Relaxed structures: Hg0.25Cd0.1875Mg0.5625S/Zn0.5625Mg0.4375S0.5625Se0.4375 on GaAs(001)

Each layer is strained to the substrate's lattice, and an alloy is one quasirandom cell.

Bulk Hg0.25Cd0.1875Mg0.5625S, strained in its (001) plane (3 Cd, 4 Hg, 9 Mg and 16 S atoms), relaxed in r2SCAN+rVV10:
32
Lattice="7.9917 0 0 0 7.9917 0 0 0 11.7751" pbc="T T T"
Mg 0.003 3.997 0.705
Mg 3.995 3.997 0.706
Hg 0.022 7.942 0.668
Hg 3.975 7.958 0.676
S 5.999 3.992 2.093
S 1.994 4.129 2.122
S 5.997 7.981 2.228
S 1.998 7.952 2.289
Cd 6.009 2.032 3.696
Hg 1.969 2.102 3.662
Cd 6.019 5.946 3.715
Mg 1.996 5.988 3.72
S 3.999 2.068 5.224
S 3.945 5.885 5.159
S 0.072 6.005 5.214
S 7.976 2.026 5.288
Mg 0.002 -0.001 6.645
Mg 0.03 4.038 6.658
Mg 3.994 3.996 6.697
Hg 3.938 7.956 6.655
S 6.012 4.085 8.04
S 2.003 3.974 8.106
S 6.051 7.943 8.114
S 1.896 7.967 8.196
Cd 6.009 2.039 9.535
Mg 1.998 1.998 9.556
Mg 1.997 5.94 9.557
Mg 5.993 5.993 9.557
S 3.997 5.899 10.946
S 7.988 5.888 10.948
S 0.065 2.063 11.022
S 3.946 2.064 11.004

Bulk Zn0.5625Mg0.4375S0.5625Se0.4375, strained in its (001) plane (7 Mg, 9 S, 7 Se and 9 Zn atoms), relaxed in r2SCAN+rVV10:
32
Lattice="7.9917 0 0 0 7.9917 0 0 0 11.1265" pbc="T T T"
Mg 3.942 0.055 0.644
Zn 0.047 4.015 0.605
Mg 0.051 7.944 0.579
Mg 3.933 3.97 0.68
S 1.906 4.026 2.045
Se 6.073 4.019 2.055
S 1.972 7.952 2.095
Se 6.015 7.962 2.102
Zn 1.966 5.966 3.384
Mg 1.892 2.012 3.47
Zn 6.021 5.972 3.502
Mg 6.084 2.006 3.605
Se 3.971 5.92 4.828
Se 0.026 5.991 4.908
S 0.036 2.013 5.046
Se 3.953 2.049 4.961
Zn 0.06 0.034 6.299
Zn 0.01 3.976 6.339
Zn 4.009 4.025 6.381
Mg 3.938 7.939 6.367
S 1.988 4.06 7.61
Se 6.081 0.014 7.74
S 6.02 3.988 7.659
S 1.913 7.951 7.708
Zn 1.91 5.967 8.948
Mg 1.978 2.048 8.994
Zn 6.08 5.907 9.013
Zn 6.025 2.09 9.08
S 4.027 2.029 10.34
S 0.025 5.901 10.34
Se 3.972 5.99 10.281
S 7.969 2.068 10.416

A superlattice of the two layers (5 Cd, 7 Hg, 24 Mg, 36 S, 12 Se and 12 Zn atoms), relaxed in r2SCAN:
96
Lattice="7.9917 0 0 0 7.9917 0 0 0 34.3483" pbc="T T T"
Hg 3.96 7.936 0.739
Hg 0.026 7.959 0.729
Mg 0.016 3.967 0.79
Mg 3.971 4.034 0.844
S 6.008 4.011 2.16
S 1.972 4.136 2.216
S 5.994 7.989 2.286
S 1.987 7.957 2.363
Cd 6.007 2.036 3.748
Hg 1.968 2.095 3.734
Mg 1.973 6.001 3.776
Cd 6.024 5.966 3.775
S 3.933 5.897 5.189
S 7.969 2.022 5.341
S 4.003 2.08 5.275
S 0.07 5.999 5.272
Mg 0.022 4.03 6.693
Mg 3.977 4.018 6.714
Mg 0.011 7.986 6.673
Hg 3.948 7.96 6.685
S 5.998 4.087 8.045
S 1.997 3.991 8.118
S 6.063 7.939 8.133
S 1.899 7.98 8.212
Mg 1.996 2.016 9.542
Cd 6.009 2.042 9.534
Mg 1.99 5.956 9.552
Mg 5.994 5.984 9.552
S 3.995 5.899 10.926
S 7.985 5.878 10.935
S 0.069 2.079 11.01
S 3.94 2.072 10.988
Hg 0.015 7.946 12.398
Hg 3.984 7.961 12.417
Mg 0.002 4.001 12.474
Mg 3.997 4.002 12.453
S 5.99 3.988 13.838
S 2.006 4.104 13.845
S 1.992 7.93 14.009
S 6.004 7.989 13.974
Cd 6.011 2.039 15.444
Hg 1.984 2.08 15.369
Cd 5.997 5.943 15.444
Mg 2.003 5.957 15.403
S 0.086 5.923 16.888
S 3.917 5.986 16.873
S 3.989 2.006 16.958
S 0.019 2.063 17
Zn 0.076 4.029 18.263
Mg 3.927 4.024 18.289
Mg 0.079 7.945 18.251
Mg 3.923 7.969 18.279
S 1.932 4.037 19.684
Se 6.068 4.023 19.66
Se 6.01 7.958 19.712
S 1.988 7.944 19.75
Zn 1.971 5.964 21.013
Mg 1.92 2.019 21.072
Zn 6.024 5.971 21.102
Mg 6.077 2.01 21.198
Se 3.981 5.923 22.438
Se 0.022 5.986 22.509
S 0.042 2.01 22.616
Se 3.965 2.049 22.56
Zn 0.06 0.037 23.873
Zn 0.015 3.964 23.912
Zn 4.016 4.024 23.967
Mg 3.939 7.945 23.95
S 1.99 4.046 25.185
S 6.027 3.982 25.234
Se 6.082 0.013 25.308
S 1.913 7.95 25.274
Zn 1.909 5.964 26.499
Mg 1.973 2.034 26.553
Zn 6.024 2.084 26.642
Zn 6.084 5.906 26.573
Se 3.973 5.989 27.825
S 4.022 2.008 27.881
S 0.027 5.91 27.894
S 7.97 2.068 27.962
Mg 0.039 7.959 29.237
Mg 3.949 0.045 29.308
Zn 0.05 4.015 29.261
Mg 3.932 3.958 29.308
S 1.921 4.015 30.674
Se 6.058 4.007 30.685
S 1.969 7.961 30.723
Se 6.014 7.974 30.758
Zn 1.974 5.973 31.974
Mg 1.895 2.005 32.093
Zn 6.002 5.969 32.112
Mg 6.073 2.014 32.254
Se 3.954 5.891 33.437
Se 0.031 5.896 33.469
S 0.04 2.073 33.64
Se 3.939 2.098 33.584
